Relaxed point defects in NbO2 (I41/a)

Each is one defect in a periodic cell, named by the atoms that it adds and removes. Nearby atoms may have rearranged, and its site needn't be the most stable one. Unless it was free, the lattice is the bulk crystal's, which may come from another functional.

One interstitial Al atom (AlNb32O64, charge +3), loosely relaxed in r2SCAN:
97
Lattice="-6.8641 -6.8641 -2.9949 -6.8641 6.8641 -2.9949 0 0 -11.9797" pbc="T T T"
Nb -11.558 -1.825 -16.497
O -11.913 0.263 -16.417
Nb -8.695 -1.719 -15.161
O -10.175 1.754 -15.015
Nb -8.732 4.83 -15.009
O -6.73 -1.759 -14.904
O -6.964 1.752 -14.876
O -7.032 -5.496 -14.782
O -10.646 -1.776 -14.76
Nb -8.572 1.87 -13.682
Nb -5.159 -1.907 -13.644
O -8.582 -0.205 -13.591
O -8.503 -3.13 -13.464
O -5.125 0.156 -13.529
Al -6.806 6.768 -13.481
O -12.013 0.19 -13.374
O -5.12 3.149 -13.446
O -5.297 -3.875 -13.264
O -8.423 3.826 -13.298
Nb -8.491 -1.534 -12.177
Nb -5.344 1.549 -12.182
O -7.169 -5.498 -12.136
O -9.932 1.714 -12.069
O -6.559 5.426 -12.099
O -10.458 -1.748 -12.019
O -3.292 1.648 -11.991
O -3.746 -1.864 -11.932
O -6.533 -1.615 -11.945
O -7.257 1.588 -11.94
Nb -11.88 1.702 -11.859
Nb -5.193 -5.181 -11.665
O -8.499 -3.073 -10.747
O -5.298 3.057 -10.74
Nb -1.86 1.836 -10.626
O -8.644 -0.427 -10.463
O -1.711 -0.375 -10.532
O -11.97 0.141 -10.521
O -5.169 0.389 -10.492
O -8.612 3.573 -10.494
O -5.234 -3.656 -10.44
Nb -8.687 1.556 -10.353
Nb -8.611 -5.029 -10.328
Nb -5.218 -1.584 -10.324
Nb -5.25 5.016 -10.279
O -7.019 -5.153 -9.057
O -3.665 -1.661 -9.062
Nb -8.709 -2.093 -9.003
O -10.656 -1.789 -8.981
O -7.116 1.68 -9.018
O -3.187 1.776 -9.02
Nb -5.119 2.059 -9.009
O -6.714 -1.723 -8.95
O -10.135 1.669 -8.852
O -6.795 5.128 -8.885
Nb -1.718 -1.711 -8.744
Nb -8.588 -5.048 -7.711
Nb -5.157 4.982 -7.71
O -5.181 0.407 -7.558
Nb -8.576 1.491 -7.587
O -5.144 -3.61 -7.489
Nb -12.114 -1.521 -7.505
Nb -5.186 -1.513 -7.526
O -8.605 -0.42 -7.547
O -1.786 -0.177 -7.451
O -8.59 3.664 -7.505
O -11.997 0.399 -7.426
O -8.555 -3.11 -7.297
O -5.261 3.042 -7.295
Nb -8.53 5.169 -6.266
Nb -5.262 -5.183 -6.237
O -10.535 -1.683 -6.22
Nb -1.914 -1.733 -6.106
O -3.33 1.705 -6.071
O -7.203 -5.286 -6.012
O -6.564 -1.667 -5.953
O -7.221 1.659 -6.023
O -9.968 1.807 -5.952
O -6.512 5.237 -6.012
O -3.861 -1.742 -5.892
Nb -8.549 -1.717 -5.751
Nb -5.281 1.67 -5.742
O -5.3 -3.845 -4.663
O -8.378 3.824 -4.691
O -1.778 -0.223 -4.574
O -8.466 -3.358 -4.472
O -8.596 -0.122 -4.463
O -5.158 0.138 -4.424
O -5.198 3.25 -4.436
Nb -5.185 -1.888 -4.262
Nb -8.53 1.854 -4.288
Nb -4.976 1.687 -3.107
Nb -4.996 -4.86 -2.998
O -3.558 -1.766 -2.916
O -3.034 1.671 -2.949
O -6.468 5.369 -2.837
O -1.675 -0.475 -1.443
Nb -1.68 1.512 -1.38

One interstitial Al atom (AlNb32O64, charge +1), loosely relaxed in r2SCAN:
97
Lattice="-6.8641 -6.8641 -2.9949 -6.8641 6.8641 -2.9949 0 0 -11.9797" pbc="T T T"
Nb -11.801 -1.608 -16.67
O -12.241 0.27 -16.521
O -10.192 1.574 -15.094
O -10.598 -1.566 -14.99
O -7.059 -4.99 -14.933
Nb -8.666 -1.762 -14.815
O -7.06 2.006 -14.782
O -6.652 4.875 -14.792
Nb -5.096 -1.611 -13.652
Nb -8.797 1.643 -13.679
O -12.143 0.31 -13.561
O -5.219 0.336 -13.451
O -5.105 3.153 -13.486
O -8.622 3.734 -13.485
O -8.692 -3.266 -13.372
O -8.345 -0.224 -13.435
Al -6.863 3.439 -13.423
O -5.116 -3.578 -13.335
Nb -12.043 -1.622 -13.348
Nb -5.376 -5.124 -12.108
Nb -8.408 -1.736 -12.091
Nb -1.853 -1.644 -12.139
O -3.278 1.694 -12.115
O -7.171 2.03 -12.134
O -6.562 4.854 -12.143
O -7.302 -5.075 -11.993
O -6.485 -1.772 -11.974
O -10.476 -1.623 -12.029
O -10.016 1.576 -12.019
O -3.762 -1.643 -11.931
Nb -11.954 1.66 -11.804
Nb -5.201 1.66 -11.786
Nb -1.773 1.602 -10.658
O -5.061 3.248 -10.551
O -5.115 -3.831 -10.499
O -8.638 -3.034 -10.459
O -8.52 -0.315 -10.526
O -5.271 0.146 -10.49
O -8.669 3.617 -10.549
O -1.641 -0.327 -10.444
O -12.085 0.132 -10.42
Nb -8.627 -4.979 -10.319
Nb -5.166 -1.889 -10.335
Nb -8.593 1.627 -10.346
O -7.063 -5.08 -9.074
O -3.606 -1.693 -9.099
Nb -5.022 1.712 -9.13
O -6.677 -1.766 -8.992
O -10.65 -1.659 -8.98
O -10.123 1.657 -8.966
O -7.044 1.79 -8.955
O -3.1 1.623 -8.934
O -6.689 5.039 -8.936
Nb -1.675 -1.657 -8.776
Nb -8.713 -1.647 -8.806
Nb -8.587 1.874 -7.673
Nb -5.117 4.991 -7.689
Nb -5.107 -1.579 -7.635
O -5.07 -3.629 -7.476
O -8.578 -3.221 -7.459
O -1.592 -0.148 -7.469
O -5.163 0.341 -7.47
O -5.084 3.065 -7.453
Nb -12.055 -1.584 -7.383
O -8.504 -0.132 -7.407
O -12.086 0.387 -7.422
O -8.622 3.796 -7.434
Nb -5.3 -5.164 -6.163
Nb -8.351 -1.686 -6.136
Nb -1.843 -1.715 -6.119
O -10.42 -1.642 -6.095
O -7.226 -5.078 -5.964
O -6.434 -1.777 -6.009
O -3.261 1.657 -5.996
O -7.225 1.758 -6.031
O -6.473 5.094 -6.047
O -3.77 -1.663 -5.949
O -9.938 1.692 -5.939
Nb -11.864 1.834 -5.892
Nb -5.297 1.732 -5.801
Nb -8.412 5.163 -5.798
O -5.096 -3.79 -4.565
Nb -1.704 1.606 -4.636
O -8.606 -3.027 -4.53
O -8.487 -0.371 -4.474
O -1.64 -0.326 -4.489
O -5.268 0.152 -4.53
O -5.099 3.251 -4.46
O -8.591 3.632 -4.473
Nb -8.531 1.608 -4.356
Nb -8.559 -4.977 -4.337
Nb -5.11 -1.844 -4.304
Nb -5.003 1.664 -3.152
O -3.548 -1.627 -3.058
O -6.661 -1.793 -3.004
O -3.075 1.694 -2.98
O -1.556 -0.124 -1.527

One interstitial P atom (Nb32O64P, charge -3), loosely relaxed in r2SCAN:
97
Lattice="-6.8641 -6.8641 -2.9949 -6.8641 6.8641 -2.9949 0 0 -11.9797" pbc="T T T"
O -11.643 0.224 -16.302
O -10.638 -1.76 -14.959
O -7.029 1.628 -14.979
O -10.091 1.808 -14.864
Nb -8.724 -1.715 -14.768
P -7.097 6.415 -13.904
Nb -5.164 -1.576 -13.644
Nb -8.529 1.847 -13.625
Nb -5.158 5.021 -13.602
O -11.95 0.351 -13.464
O -5.12 3.019 -13.505
O -5.169 -3.591 -13.423
O -8.558 -3.26 -13.42
O -8.6 -0.165 -13.394
O -5.111 0.357 -13.438
O -8.646 3.786 -13.413
Nb -11.998 -1.58 -13.291
Nb -5.242 -5.111 -12.11
Nb -8.444 -1.704 -12.082
Nb -1.887 -1.747 -12.09
O -3.868 -1.844 -12.021
O -6.51 -1.723 -11.965
O -9.937 1.733 -11.978
O -7.175 1.764 -11.986
O -3.194 1.81 -11.999
O -7.198 -5.127 -11.857
O -10.457 -1.726 -11.87
Nb -11.86 1.706 -11.787
Nb -5.233 1.741 -11.815
O -6.411 5.001 -11.849
O -8.51 3.783 -10.73
O -5.222 0.171 -10.557
Nb -1.641 1.52 -10.573
O -2.582 -0.297 -10.487
O -12.092 0.144 -10.453
O -5.014 3.237 -10.452
O -5.172 -3.79 -10.44
O -8.599 -3.122 -10.442
O -8.544 -0.265 -10.436
Nb -8.577 -5.059 -10.303
Nb -5.123 -1.842 -10.32
Nb -8.565 1.755 -10.304
O -6.702 -1.757 -9.067
Nb -1.577 -1.488 -9.127
Nb -5.001 1.667 -9.147
O -7.027 -5.215 -9.026
O -10.66 -1.663 -8.998
O -10.187 1.652 -8.959
Nb -8.722 4.797 -9.046
O -6.691 5.09 -8.988
O -3.653 -1.832 -8.909
O -3.05 1.703 -8.907
O -6.974 1.778 -8.926
Nb -8.727 -1.701 -8.816
Nb -8.602 1.86 -7.702
Nb -5.203 -1.609 -7.649
Nb -5.15 4.972 -7.625
O -8.575 -3.285 -7.484
O -1.695 -0.38 -7.492
O -8.559 -0.155 -7.485
O -12.115 0.332 -7.465
O -5.255 -3.63 -7.419
O -5.16 0.312 -7.447
O -5.118 3.052 -7.445
Nb -12.076 -1.612 -7.317
O -8.595 3.826 -7.328
Nb -8.482 -1.712 -6.161
Nb -5.287 -5.183 -6.132
O -7.272 -5.197 -5.957
O -10.53 -1.769 -5.997
O -3.765 -1.778 -6.031
O -3.243 1.597 -6.025
O -9.999 1.74 -6.048
O -7.235 1.752 -6.002
O -6.523 5.136 -6.002
O -6.545 -1.718 -5.939
Nb -11.919 1.703 -5.784
Nb -5.309 1.686 -5.83
Nb -8.455 5.184 -5.773
O -1.701 -0.425 -4.561
Nb -1.707 1.508 -4.642
O -4.918 3.203 -4.578
O -8.705 3.606 -4.597
O -5.098 -3.79 -4.544
O -8.683 -3.036 -4.517
O -8.664 -0.327 -4.509
O -5.115 0.154 -4.549
Nb -8.573 -4.966 -4.336
Nb -5.158 -1.878 -4.335
Nb -8.614 1.611 -4.33
Nb -4.995 1.718 -3.158
O -6.636 4.451 -3.188
O -7.035 -4.808 -3.125
O -6.717 -1.704 -3.067
O -3.622 -1.662 -3.037
O -3.051 1.653 -3
O -1.819 -0.167 -1.478

One interstitial P atom (Nb32O64P, charge -1), loosely relaxed in r2SCAN:
97
Lattice="-6.8641 -6.8641 -2.9949 -6.8641 6.8641 -2.9949 0 0 -11.9797" pbc="T T T"
Nb -11.994 -1.624 -16.688
O -11.972 0.34 -16.273
O -10.605 -1.822 -15.056
O -9.983 1.828 -15.083
O -7.031 -5.256 -14.958
Nb -8.686 -1.751 -14.815
O -7.15 1.744 -14.732
O -5.17 -3.871 -13.574
Nb -5.133 -1.945 -13.599
O -5.162 0.142 -13.551
O -8.505 -0.175 -13.519
O -11.255 0.295 -13.484
Nb -8.76 1.858 -13.541
O -5.145 3.15 -13.543
O -8.617 3.799 -13.496
O -8.699 -3.262 -13.423
P -13.079 0.111 -13.406
Nb -5.311 1.653 -12.291
Nb -8.435 -1.695 -12.168
Nb -1.837 -1.672 -12.162
O -6.501 4.971 -12.082
O -7.301 -4.918 -12.011
O -3.796 -1.692 -11.959
O -7.223 1.7 -11.979
O -6.469 -1.734 -11.949
O -3.29 1.676 -11.946
O -9.912 1.786 -11.911
Nb -8.402 5.135 -11.857
Nb -5.264 -5.109 -11.801
O -10.369 -1.682 -11.84
O -5.201 2.987 -10.714
Nb -1.718 1.593 -10.631
O -8.586 3.602 -10.574
O -5.088 -3.575 -10.487
O -8.511 -0.331 -10.523
O -12.099 0.255 -10.548
O -5.168 0.437 -10.513
O -8.569 -2.998 -10.408
O -1.739 -0.348 -10.429
Nb -8.648 -4.876 -10.315
Nb -5.138 -1.499 -10.311
Nb -8.576 1.586 -10.319
Nb -5.006 4.935 -10.315
Nb -5.103 -5.098 -9.072
O -6.663 -1.657 -8.999
O -10.628 -1.631 -9.007
O -3.594 -1.609 -9.005
O -10.173 1.701 -9.024
O -7.031 1.778 -8.955
Nb -5.037 2.056 -8.988
O -3.116 1.667 -8.92
O -6.718 4.821 -8.881
O -7.163 -4.92 -8.836
Nb -8.703 -1.614 -8.804
O -12.04 0.368 -7.75
Nb -8.642 1.839 -7.698
Nb -5.118 5.006 -7.676
Nb -5.116 -1.504 -7.603
O -5.135 -3.582 -7.523
O -8.675 -3.2 -7.503
O -5.198 0.414 -7.487
O -8.537 -0.138 -7.351
O -1.224 -0.123 -7.432
O -8.684 3.757 -7.449
Nb -11.996 -1.59 -7.31
O -5.082 3.054 -7.264
Nb -5.343 -5.101 -6.291
Nb -1.78 -1.769 -6.145
Nb -8.424 -1.731 -6.131
O -7.247 1.776 -6.111
O -7.256 -5.105 -5.988
O -6.463 -1.769 -5.961
O -3.752 -1.721 -5.974
Nb -11.868 1.343 -6.033
O -3.304 1.614 -6.017
O -6.495 5.137 -6.029
O -10.395 -1.693 -5.941
O -9.949 1.63 -5.935
Nb -8.419 5.139 -5.852
Nb -5.324 1.672 -5.718
Nb -1.826 1.595 -4.595
O -5.133 -3.923 -4.514
O -8.53 -3.107 -4.529
O -1.687 -0.353 -4.531
O -5.161 0.067 -4.485
O -5.155 3.25 -4.46
O -8.518 3.62 -4.486
O -8.507 -0.334 -4.445
Nb -8.39 1.589 -4.436
Nb -8.62 -5.024 -4.315
Nb -5.115 -1.958 -4.333
Nb -5.158 1.652 -3.121
O -6.661 -1.85 -3.041
O -3.606 -1.793 -3.018
O -3.162 1.731 -2.952
O -6.738 5.218 -2.954
O -1.732 -0.157 -1.617

One interstitial P atom (Nb32O64P, charge +1), loosely relaxed in r2SCAN:
97
Lattice="-6.8641 -6.8641 -2.9949 -6.8641 6.8641 -2.9949 0 0 -11.9797" pbc="T T T"
O -12.062 0.149 -16.509
O -10.59 -1.64 -14.968
O -7.045 1.906 -14.992
Nb -8.742 4.906 -14.952
O -10.266 1.739 -14.891
Nb -8.564 -1.668 -14.839
Nb -8.614 1.921 -13.692
Nb -5.069 4.987 -13.675
O -5.2 0.38 -13.578
O -5.282 -3.582 -13.508
O -8.538 -3.288 -13.502
Nb -5.466 -1.536 -13.499
O -8.624 -0.06 -13.49
O -5.073 3.031 -13.329
O -12.137 0.484 -13.229
O -8.561 3.875 -13.25
Nb -5.346 -5.15 -12.24
Nb -8.495 -1.651 -12.241
O -6.448 5.173 -12.074
O -3.827 -1.761 -12.044
O -10.582 -1.722 -12.007
P -13.13 -0.016 -11.958
O -3.199 1.557 -11.985
O -7.216 1.751 -11.996
O -7.278 -5.217 -11.854
O -9.912 1.863 -11.941
O -6.517 -1.612 -11.819
Nb -5.301 1.641 -11.831
Nb -8.407 5.245 -11.704
O -5.272 -3.749 -10.683
O -8.617 -3.018 -10.687
O -12.143 0.444 -10.677
Nb -1.652 1.576 -10.55
O -4.882 3.154 -10.595
O -1.628 -0.391 -10.542
O -8.589 -0.339 -10.494
O -5.097 0.16 -10.473
O -8.556 3.701 -10.478
Nb -5.222 5.119 -10.439
Nb -8.673 -4.972 -10.255
Nb -8.533 1.579 -10.304
Nb -5.097 -1.823 -10.239
Nb -5.039 1.704 -9.17
O -10.629 -1.742 -9.056
O -10.141 1.627 -9.053
O -6.975 -5.312 -8.952
Nb -4.847 -4.563 -8.967
Nb -8.694 -2.007 -8.953
O -6.705 -1.809 -8.976
O -3.478 -1.584 -8.997
O -3.08 1.671 -8.965
O -6.415 4.154 -9.047
Nb -8.163 5.207 -8.968
O -7.063 1.611 -8.861
Nb -5.071 -1.785 -7.664
Nb -8.645 -4.962 -7.642
O -5.157 0.245 -7.578
Nb -8.64 1.57 -7.584
Nb -5.246 5.021 -7.609
O -8.58 -0.378 -7.474
O -11.989 0.2 -7.462
O -5.044 3.018 -7.46
O -8.615 3.699 -7.46
O -1.783 -0.13 -7.395
O -5.179 -3.744 -7.228
O -8.531 -3.009 -7.231
Nb -8.433 5.22 -6.192
Nb -5.333 1.572 -6.139
O -7.203 -5.199 -6.037
O -10.367 -1.665 -6.021
O -3.618 -1.684 -6.015
O -6.462 -1.601 -6.001
O -10.02 1.723 -6.01
Nb -11.978 1.71 -5.857
O -7.283 1.702 -5.939
O -3.35 1.71 -5.902
O -6.491 5.219 -5.943
Nb -5.299 -5.174 -5.707
Nb -8.421 -1.628 -5.672
O -5.236 3.1 -4.779
O -8.69 3.859 -4.721
Nb -4.899 -1.604 -4.581
O -5.142 -3.675 -4.491
O -8.55 -3.184 -4.458
O -1.841 -0.165 -4.481
O -5.141 0.387 -4.475
O -8.578 -0.133 -4.392
Nb -8.697 1.904 -4.307
Nb -5.093 5.015 -4.294
O -7.084 -5.197 -3.199
O -6.506 -1.658 -3.241
Nb -5.076 2.001 -3.09
O -3.789 -1.635 -3.015
O -3.12 1.814 -2.978
O -6.708 5.004 -3.047
O -1.733 -0.379 -1.524
Nb -1.79 1.588 -1.381

One interstitial P atom (Nb32O64P, charge -2, atomic moments summing to 0.9 μB), loosely relaxed in r2SCAN:
97
Lattice="-6.8641 -6.8641 -2.9949 -6.8641 6.8641 -2.9949 0 0 -11.9797" pbc="T T T"
O -12.058 0.142 -16.401
O -7.01 -5.188 -15.027
O -10.624 -1.67 -14.959
O -10.148 1.783 -14.997
O -7.035 1.806 -14.996
Nb -8.62 -1.668 -14.804
Nb -8.595 1.876 -13.696
Nb -5.105 4.996 -13.662
O -5.244 -3.606 -13.491
O -8.606 -3.285 -13.493
Nb -5.59 -1.61 -13.514
O -5.259 0.316 -13.509
O -11.949 0.358 -13.515
O -8.641 -0.067 -13.424
O -5.107 3.049 -13.439
O -8.637 3.842 -13.447
Nb -8.607 -1.674 -12.19
Nb -5.31 -5.174 -12.111
O -3.879 -1.735 -12.085
Nb -1.966 -1.716 -12.112
O -3.215 1.582 -12.1
O -7.2 1.823 -12.069
O -6.492 5.045 -12.066
O -7.273 -5.168 -11.962
O -10.672 -1.696 -12.007
O -9.908 1.778 -11.963
O -6.608 -1.694 -11.814
Nb -11.835 1.688 -11.826
Nb -5.227 1.711 -11.829
Nb -8.448 5.163 -11.843
O -8.706 -3.072 -10.564
O -5.083 0.17 -10.613
Nb -1.761 1.605 -10.622
O -4.801 3.167 -10.608
O -8.89 3.748 -10.575
O -5.079 -3.787 -10.536
O -1.661 -0.382 -10.513
O -8.687 -0.333 -10.517
Nb -8.632 -4.991 -10.357
O -11.792 0.182 -10.408
Nb -8.372 1.681 -10.389
Nb -5.32 5.2 -10.381
Nb -5.171 -1.863 -10.301
O -6.995 -4.981 -9.134
O -3.614 -1.612 -9.062
Nb -11.988 1.696 -9.129
O -6.714 -1.872 -9
O -10.688 -1.82 -8.989
Nb -5.208 1.598 -9.044
O -3.135 1.605 -9.039
O -9.919 1.712 -8.987
P -6.819 3.439 -9.011
Nb -8.382 5.25 -9.031
Nb -8.761 -1.682 -8.886
O -7.127 0.826 -8.938
O -6.55 6.069 -8.879
Nb -8.434 -5.236 -7.67
Nb -5.131 -1.622 -7.687
O -1.783 -0.207 -7.566
Nb -8.42 1.873 -7.627
Nb -5.299 4.98 -7.569
O -11.937 0.324 -7.51
O -5.045 -3.611 -7.404
O -8.568 -3.256 -7.431
O -8.706 -0.2 -7.445
O -5.088 0.312 -7.369
O -4.866 2.984 -7.38
O -8.893 3.874 -7.406
Nb -12.038 -1.601 -7.305
Nb -8.427 -1.712 -6.169
O -9.926 1.744 -6.054
O -7.1 -5.189 -5.966
O -10.448 -1.768 -5.999
O -6.454 -1.714 -5.968
O -3.688 -1.626 -6.025
O -7.181 1.742 -5.987
O -6.609 5.137 -5.964
O -3.175 1.633 -5.908
Nb -11.848 1.676 -5.807
Nb -5.209 1.703 -5.813
Nb -4.928 -1.87 -4.57
O -8.585 -0.327 -4.557
O -8.6 3.622 -4.556
O -5.082 -3.797 -4.453
O -8.596 -3.078 -4.517
O -5.162 3.237 -4.534
Nb -8.511 -4.998 -4.353
O -1.791 -0.308 -4.381
O -5.162 0.183 -4.436
Nb -8.594 1.594 -4.344
O -6.584 -1.742 -3.252
Nb -4.95 1.714 -3.12
O -3.04 1.737 -3.011
O -6.703 5.082 -2.977
O -3.88 -1.665 -2.914
Nb -1.756 -1.711 -2.836
O -1.733 -0.195 -1.513

One interstitial P atom (Nb32O64P, atomic moments summing to 0.9 μB), loosely relaxed in r2SCAN:
97
Lattice="-6.8641 -6.8641 -2.9949 -6.8641 6.8641 -2.9949 0 0 -11.9797" pbc="T T T"
Nb -11.991 -1.628 -16.684
O -11.966 0.339 -16.265
O -9.933 1.81 -15.077
O -7.032 -5.261 -14.963
O -10.604 -1.816 -15.05
Nb -8.682 -1.75 -14.826
O -7.221 1.743 -14.724
O -5.164 -3.876 -13.559
Nb -5.125 -1.943 -13.599
O -5.16 0.144 -13.56
O -5.143 3.142 -13.552
O -8.521 -0.175 -13.53
O -11.271 0.321 -13.455
Nb -8.841 1.851 -13.486
O -8.626 3.787 -13.498
O -8.686 -3.261 -13.427
P -13.097 0.109 -13.411
Nb -5.324 1.652 -12.3
Nb -8.431 -1.69 -12.177
Nb -1.832 -1.678 -12.158
O -6.504 4.966 -12.088
O -7.306 -4.915 -12.011
O -3.794 -1.698 -11.956
O -7.241 1.696 -11.997
O -3.294 1.677 -11.955
O -6.468 -1.734 -11.95
O -9.961 1.807 -11.88
Nb -8.404 5.127 -11.863
Nb -5.244 -5.113 -11.799
O -10.369 -1.69 -11.849
Nb -1.723 1.59 -10.654
O -5.208 2.989 -10.723
O -8.584 3.598 -10.581
O -5.096 -3.587 -10.479
O -8.52 -0.326 -10.542
O -12.108 0.26 -10.541
O -5.165 0.443 -10.516
Nb -8.637 -4.862 -10.413
O -8.56 -2.991 -10.409
O -1.739 -0.346 -10.426
Nb -5.135 -1.493 -10.315
Nb -8.577 1.588 -10.316
Nb -5.01 4.931 -10.315
Nb -8.643 5.084 -9.137
Nb -5.176 -5.097 -9.047
O -10.624 -1.609 -9.011
O -6.66 -1.643 -9.004
O -3.597 -1.627 -9.01
O -10.174 1.7 -9.023
O -7.026 1.775 -8.959
Nb -5.057 2.059 -8.996
O -3.114 1.676 -8.932
O -6.718 4.822 -8.878
O -7.261 -4.919 -8.82
Nb -8.7 -1.595 -8.81
O -12.047 0.37 -7.734
Nb -8.635 1.833 -7.703
Nb -5.113 5.005 -7.674
Nb -5.114 -1.499 -7.604
O -5.181 -3.582 -7.513
O -8.691 -3.187 -7.53
O -5.161 0.422 -7.48
O -1.233 -0.127 -7.439
O -8.68 3.75 -7.449
Nb -11.99 -1.592 -7.309
O -8.525 -0.138 -7.34
O -5.037 3.052 -7.266
Nb -5.31 -5.096 -6.269
O -7.215 1.786 -6.154
Nb -8.423 -1.735 -6.13
O -7.261 -5.121 -5.997
O -6.462 -1.76 -5.958
O -3.751 -1.742 -5.983
Nb -11.849 1.35 -6.02
O -3.203 1.628 -5.981
O -6.494 5.133 -6.034
O -10.39 -1.684 -5.932
O -9.928 1.624 -5.931
Nb -8.417 5.129 -5.848
Nb -5.29 1.673 -5.716
O -5.131 -3.925 -4.505
O -8.527 -3.112 -4.537
O -1.696 -0.347 -4.545
O -5.118 0.061 -4.488
Nb -8.296 1.591 -4.483
Nb -1.841 1.588 -4.473
O -5.129 3.257 -4.463
O -8.513 3.61 -4.476
O -8.489 -0.325 -4.441
Nb -8.62 -5.03 -4.31
Nb -5.11 -1.952 -4.335
Nb -5.245 1.651 -3.133
O -6.653 -1.849 -3.042
O -3.6 -1.801 -3.019
O -3.175 1.733 -2.96
O -6.733 5.214 -2.951
O -1.736 -0.163 -1.618

One interstitial C atom (CNb32O64, charge +2), loosely relaxed in r2SCAN:
97
Lattice="-6.8641 -6.8641 -2.9949 -6.8641 6.8641 -2.9949 0 0 -11.9797" pbc="T T T"
O -12.018 0.116 -16.556
O -10.611 -1.719 -15.006
O -10.127 1.774 -14.985
O -7.034 1.679 -14.947
Nb -8.628 -1.665 -14.793
Nb -8.586 1.835 -13.691
Nb -5.121 -1.609 -13.613
O -11.975 0.294 -13.553
O -5.112 3.063 -13.567
O -8.477 -3.235 -13.466
O -8.654 3.813 -13.454
O -5.228 -3.637 -13.433
O -8.574 -0.141 -13.376
O -5.126 0.319 -13.415
Nb -5.251 4.965 -13.282
Nb -11.988 -1.625 -13.249
Nb -5.295 -5.21 -12.176
O -3.737 -1.9 -12.058
Nb -8.419 -1.702 -12.105
O -7.199 1.813 -12.058
O -3.227 1.751 -12.064
Nb -1.642 -1.64 -12.016
O -9.963 1.728 -12.032
O -7.214 -5.082 -11.909
O -10.427 -1.748 -11.884
O -6.458 -1.721 -11.921
Nb -11.895 1.622 -11.834
Nb -5.262 1.698 -11.824
O -6.538 4.956 -11.834
Nb -1.683 1.611 -10.633
O -5.175 -3.846 -10.464
Nb -4.958 -1.936 -10.517
O -2.498 -0.397 -10.531
O -8.526 -0.295 -10.464
O -5.127 0.159 -10.486
O -5.002 3.242 -10.541
O -8.564 3.735 -10.516
Nb -8.586 -4.971 -10.369
O -8.558 -3.057 -10.441
C -1.028 -0.387 -10.434
O -12.032 0.135 -10.373
Nb -8.562 1.649 -10.414
O -6.534 -1.728 -9.199
Nb -5.022 1.71 -9.162
O -7.065 -5.284 -9.069
O -10.138 1.766 -9.076
O -10.548 -1.745 -8.977
O -3.056 1.721 -8.979
O -7.032 1.781 -8.973
O -3.878 -1.822 -8.879
Nb -1.8 -1.635 -8.878
O -6.683 5.127 -8.95
Nb -8.481 -1.696 -8.774
Nb -8.618 1.745 -7.745
O -5.301 -3.651 -7.571
O -5.225 0.276 -7.562
Nb -5.111 4.98 -7.609
Nb -5.51 -1.624 -7.459
O -1.767 -0.29 -7.496
O -11.961 0.329 -7.526
O -8.6 -3.281 -7.372
Nb -11.793 -1.604 -7.426
O -8.683 -0.141 -7.381
O -5.141 3.054 -7.445
O -8.553 3.685 -7.404
Nb -5.317 -5.149 -6.153
Nb -8.479 -1.698 -6.12
O -3.27 1.62 -6.109
O -7.233 1.708 -6.068
Nb -8.381 5.131 -6.08
O -7.258 -5.197 -5.987
O -3.829 -1.764 -6.05
O -9.961 1.824 -6.016
Nb -1.904 -1.753 -5.923
O -10.597 -1.75 -5.914
O -6.433 5.128 -5.899
O -6.526 -1.763 -5.753
Nb -11.923 1.715 -5.845
Nb -5.303 1.67 -5.847
Nb -1.752 1.682 -4.715
O -5.089 -3.788 -4.556
O -5.099 0.116 -4.598
O -8.631 -3.068 -4.455
O -8.597 -0.277 -4.483
O -5.046 3.186 -4.548
Nb -8.601 -4.987 -4.408
O -1.677 -0.282 -4.436
Nb -8.588 1.677 -4.429
O -8.403 3.745 -4.44
Nb -5.068 -1.874 -4.254
O -7.041 -5.051 -3.172
Nb -5.029 1.643 -3.166
O -6.658 -1.701 -3.042
O -3.08 1.59 -2.988
O -6.374 5.002 -3.049
O -3.524 -1.734 -2.872
O -1.657 -0.33 -1.441
